Relaxed surfaces of LiCd3 (P63/mmc)

Miller indices refer to the conventional cell with roughly a = 6.1 Å, c = 4.8 Å. A slab's termination, or an adsorbate's site, needn't be the most stable one. Unless it was free, the lattice is the bulk crystal's, which may come from another functional.

A (10-10) slab (12 Cd and 4 Li atoms), relaxed in RPBE:
16
Lattice="4.9773 0 0 0 6.3306 0 0 0 23.5897" pbc="T T F"
Cd 3.733 3.165 7.35
Li 3.733 0 7.394
Cd 1.244 1.501 7.925
Cd 1.244 4.83 7.925
Cd 3.733 1.513 10.065
Cd 3.733 4.818 10.065
Cd 1.244 3.165 10.782
Li 1.244 0 10.88
Li 3.733 3.165 12.71
Cd 3.733 0 12.807
Cd 1.244 1.653 13.524
Cd 1.244 4.678 13.524
Cd 3.733 1.664 15.665
Cd 3.733 4.666 15.665
Cd 1.244 0 16.24
Li 1.244 3.165 16.196

A (10-10) slab with H added as an adsorbate (24 Cd, 1 H and 8 Li atoms), relaxed in RPBE with the first 16 atoms held:
33
Lattice="4.9773 6.3306 0 -4.9773 6.3306 0 0 0 23.5897" pbc="T T F"
Cd -1.244 3.165 6.1
Li -1.244 6.331 6.144
Li 3.733 6.331 6.144
Cd -1.244 9.496 6.1
Cd -3.733 4.83 6.675
Cd 1.244 4.83 6.675
Cd -3.733 7.832 6.675
Cd 1.244 7.832 6.675
Cd -1.244 4.818 8.815
Cd 3.733 4.818 8.815
Cd -1.244 7.843 8.815
Cd 3.733 7.843 8.815
Cd 1.244 3.165 9.532
Cd 1.244 9.496 9.532
Li -3.733 6.331 9.63
Li 1.244 6.331 9.63
Li -1.244 9.496 11.442
Li -1.244 3.165 11.514
Cd -1.244 6.285 11.553
Cd 3.733 6.376 11.553
Cd 1.246 1.661 12.309
Cd 1.246 4.669 12.309
Cd 1.242 7.992 12.309
Cd 1.242 11 12.309
Cd 3.733 4.896 14.276
Cd -1.244 7.766 14.276
Cd -1.244 1.71 14.524
Cd -1.244 4.621 14.524
Li 1.428 3.165 14.99
Li 1.061 9.496 14.99
Cd -3.733 6.331 15.063
Cd 1.244 6.331 15.063
H -1.244 9.496 15.283

A (10-10) slab with H added as an adsorbate (24 Cd, 1 H and 8 Li atoms), relaxed in RPBE with the first 16 atoms held:
33
Lattice="4.9773 6.3306 0 -4.9773 6.3306 0 0 0 23.5897" pbc="T T F"
Cd -1.244 3.165 6.1
Li -1.244 6.331 6.144
Li 3.733 6.331 6.144
Cd -1.244 9.496 6.1
Cd -3.733 4.83 6.675
Cd 1.244 4.83 6.675
Cd -3.733 7.832 6.675
Cd 1.244 7.832 6.675
Cd -1.244 4.818 8.815
Cd 3.733 4.818 8.815
Cd -1.244 7.843 8.815
Cd 3.733 7.843 8.815
Cd 1.244 3.165 9.532
Cd 1.244 9.496 9.532
Li -3.733 6.331 9.63
Li 1.244 6.331 9.63
Li -1.23 3.169 11.536
Li -1.235 9.474 11.452
Cd 3.729 6.354 11.56
Cd -1.213 6.319 11.654
Cd 1.291 4.661 12.281
Cd -3.699 7.942 12.284
Cd 1.265 7.997 12.338
Cd 1.223 11.027 12.27
Cd -1.266 11.029 14.349
Cd -1.196 8.039 14.427
Cd -1.162 4.577 14.468
Cd 3.71 7.94 14.469
Li 1.281 3.129 14.984
Cd 1.214 6.31 15.086
Li 1.269 9.601 15.072
Cd -3.775 6.454 15.159
H -2.791 4.839 15.707

A (10-10) slab with H added as an adsorbate (24 Cd, 1 H and 8 Li atoms), relaxed in RPBE with the first 16 atoms held:
33
Lattice="4.9773 6.3306 0 -4.9773 6.3306 0 0 0 23.5897" pbc="T T F"
Cd -1.244 3.165 6.1
Li -1.244 6.331 6.144
Li 3.733 6.331 6.144
Cd -1.244 9.496 6.1
Cd -3.733 4.83 6.675
Cd 1.244 4.83 6.675
Cd -3.733 7.832 6.675
Cd 1.244 7.832 6.675
Cd -1.244 4.818 8.815
Cd 3.733 4.818 8.815
Cd -1.244 7.843 8.815
Cd 3.733 7.843 8.815
Cd 1.244 3.165 9.532
Cd 1.244 9.496 9.532
Li -3.733 6.331 9.63
Li 1.244 6.331 9.63
Li -1.236 3.208 11.464
Li -1.252 9.538 11.464
Cd -1.231 6.317 11.586
Cd 3.72 6.317 11.587
Cd 1.245 8.019 12.243
Cd 1.245 1.634 12.402
Cd 1.245 4.669 12.418
Cd 1.245 11.062 12.375
Cd -1.319 1.711 14.276
Cd -1.168 8.041 14.277
Cd -1.224 4.718 14.5
Cd -1.262 11.049 14.5
Li 1.246 9.543 15.041
Cd 1.246 6.385 15.139
Li 1.246 2.97 15.369
Cd -3.732 6.236 15.356
H -3.733 7.736 16.42

A (10-10) slab with S added as an adsorbate (24 Cd, 8 Li and 1 S atoms), relaxed in RPBE with the first 16 atoms held:
33
Lattice="4.9773 6.3306 0 -4.9773 6.3306 0 0 0 23.5897" pbc="T T F"
Cd -1.244 3.165 6.1
Li -1.244 6.331 6.144
Li 3.733 6.331 6.144
Cd -1.244 9.496 6.1
Cd -3.733 4.83 6.675
Cd 1.244 4.83 6.675
Cd -3.733 7.832 6.675
Cd 1.244 7.832 6.675
Cd -1.244 4.818 8.815
Cd 3.733 4.818 8.815
Cd -1.244 7.843 8.815
Cd 3.733 7.843 8.815
Cd 1.244 3.165 9.532
Cd 1.244 9.496 9.532
Li -3.733 6.331 9.63
Li 1.244 6.331 9.63
Li -1.247 3.165 11.425
Li -1.246 9.496 11.496
Cd 3.73 6.268 11.571
Cd -1.247 6.393 11.571
Cd 1.263 1.673 12.33
Cd 1.263 4.658 12.33
Cd 1.219 8.004 12.332
Cd 1.219 10.988 12.332
Cd -1.247 4.848 14.194
Cd 3.73 7.813 14.194
Cd -1.248 8.04 14.593
Cd -1.248 10.952 14.593
Cd -3.736 6.33 15.09
Cd 1.241 6.331 15.09
Li 1.033 3.165 15.439
Li 1.452 9.496 15.442
S -1.245 3.165 16.165

A (10-10) slab with S added as an adsorbate (24 Cd, 8 Li and 1 S atoms), relaxed in RPBE with the first 16 atoms held:
33
Lattice="4.9773 6.3306 0 -4.9773 6.3306 0 0 0 23.5897" pbc="T T F"
Cd -1.244 3.165 6.1
Li -1.244 6.331 6.144
Li 3.733 6.331 6.144
Cd -1.244 9.496 6.1
Cd -3.733 4.83 6.675
Cd 1.244 4.83 6.675
Cd -3.733 7.832 6.675
Cd 1.244 7.832 6.675
Cd -1.244 4.818 8.815
Cd 3.733 4.818 8.815
Cd -1.244 7.843 8.815
Cd 3.733 7.843 8.815
Cd 1.244 3.165 9.532
Cd 1.244 9.496 9.532
Li -3.733 6.331 9.63
Li 1.244 6.331 9.63
Li -1.255 9.482 11.448
Li -1.274 3.165 11.531
Cd 3.729 6.319 11.52
Cd -1.278 6.34 11.585
Cd 1.204 1.674 12.344
Cd 1.171 7.933 12.312
Cd 1.207 10.986 12.317
Cd 1.276 4.691 12.353
Cd -1.299 4.653 14.25
Cd 3.67 7.898 14.297
Cd -1.297 8.061 14.359
Cd -1.252 11.043 14.385
Li 1.191 9.532 14.989
Cd -3.765 6.347 15.085
Li 1.28 3.132 15.454
Cd 1.346 6.598 15.512
S -0.035 4.742 16.472

A (10-10) slab (24 Cd and 8 Li atoms), relaxed in RPBE with the first 16 atoms held:
32
Lattice="4.9773 6.3306 0 -4.9773 6.3306 0 0 0 23.5897" pbc="T T F"
Cd -1.244 3.165 6.1
Li -1.244 6.331 6.144
Li 3.733 6.331 6.144
Cd -1.244 9.496 6.1
Cd -3.733 4.83 6.675
Cd 1.244 4.83 6.675
Cd -3.733 7.832 6.675
Cd 1.244 7.832 6.675
Cd -1.244 4.818 8.815
Cd 3.733 4.818 8.815
Cd -1.244 7.843 8.815
Cd 3.733 7.843 8.815
Cd 1.244 3.165 9.532
Cd 1.244 9.496 9.532
Li -3.733 6.331 9.63
Li 1.244 6.331 9.63
Li -1.244 3.165 11.469
Li -1.244 9.496 11.469
Cd -1.244 6.333 11.61
Cd 3.733 6.328 11.61
Cd 1.243 1.652 12.317
Cd 1.243 4.679 12.317
Cd 1.247 7.983 12.317
Cd 1.247 11.009 12.317
Cd -1.243 1.661 14.467
Cd -1.243 4.669 14.467
Cd -1.244 7.992 14.469
Cd -1.244 11 14.469
Li 1.25 3.165 15.001
Li 1.242 9.496 15
Cd -3.732 6.33 15.083
Cd 1.245 6.331 15.083
